Relaxed point defects in AgCaSF (Ibam)

Each is one defect in a periodic cell, named by the atoms that it adds and removes. Nearby atoms may have rearranged, and its site needn't be the most stable one. Unless it was free, the lattice is the bulk crystal's, which may come from another functional.

O in place of one F atom (Ag16Ca16F15OS16, charge -1), loosely relaxed in r2SCAN:
64
Lattice="-2.6873 -9.2151 -2.7926 -10.7491 0 0 -5.3746 0 -11.1703" pbc="T T T"
Ag -8.065 -9.175 -12.57
Ca -6.786 -5.832 -11.254
Ag -16.147 -9.192 -11.173
S -14.736 -7.256 -11.169
Ca -12.105 -5.936 -11.177
Ca -9.342 -3.37 -11.242
Ca -14.773 -3.278 -11.17
S -12.058 -1.977 -11.165
Ag -13.423 -0.019 -11.174
S -9.391 -7.282 -11.14
S -6.646 -1.92 -11.131
F -13.44 -4.605 -9.785
F -10.753 -4.635 -9.779
F -5.376 -4.587 -9.775
Ag -10.748 -0.019 -9.775
F -8.061 -4.598 -9.698
Ag -5.378 -9.213 -8.379
S -6.761 -7.252 -8.37
S -12.13 -7.249 -8.38
Ca -14.796 -5.931 -8.402
Ca -9.404 -5.927 -8.371
Ca -12.08 -3.285 -8.396
Ca -6.721 -3.279 -8.362
S -14.814 -1.958 -8.369
S -9.448 -1.972 -8.368
Ag -8.083 -0.015 -8.378
Ag -8.052 -9.199 -6.981
F -13.442 -4.604 -7.023
F -10.753 -4.606 -6.985
F -8.062 -4.607 -6.953
F -5.374 -4.612 -6.984
Ag -10.767 -0.001 -6.985
Ag -5.386 0.001 -6.982
S -3.987 -7.263 -5.609
S -9.379 -7.24 -5.598
Ca -12.104 -5.929 -5.608
Ca -6.705 -5.932 -5.575
Ca -9.422 -3.288 -5.571
Ca -4.027 -3.281 -5.602
S -12.059 -1.959 -5.603
S -6.692 -1.968 -5.596
Ag -8.068 -0.001 -5.586
F -13.435 -4.598 -4.274
Ag -13.431 -9.208 -4.193
F -10.751 -4.628 -4.196
F -8.061 -4.605 -4.184
F -5.374 -4.594 -4.197
Ag -10.75 -0.018 -4.189
Ag -5.366 -9.198 -2.794
S -12.094 -7.275 -2.83
S -6.771 -7.258 -2.812
Ca -9.402 -5.934 -2.799
Ca -6.724 -3.283 -2.794
S -9.44 -1.957 -2.806
S -4.108 -1.93 -2.835
Ag -8.051 -0.002 -2.792
Ag -2.673 -0.013 -2.792
Ca -3.96 -5.833 -2.723
Ca -12.155 -3.369 -2.72
F -10.671 -4.604 -1.397
F -8.065 -4.604 -1.403
F -5.453 -4.617 -1.401
O -2.688 -4.593 -1.403
Ag -5.37 -0.002 -1.391
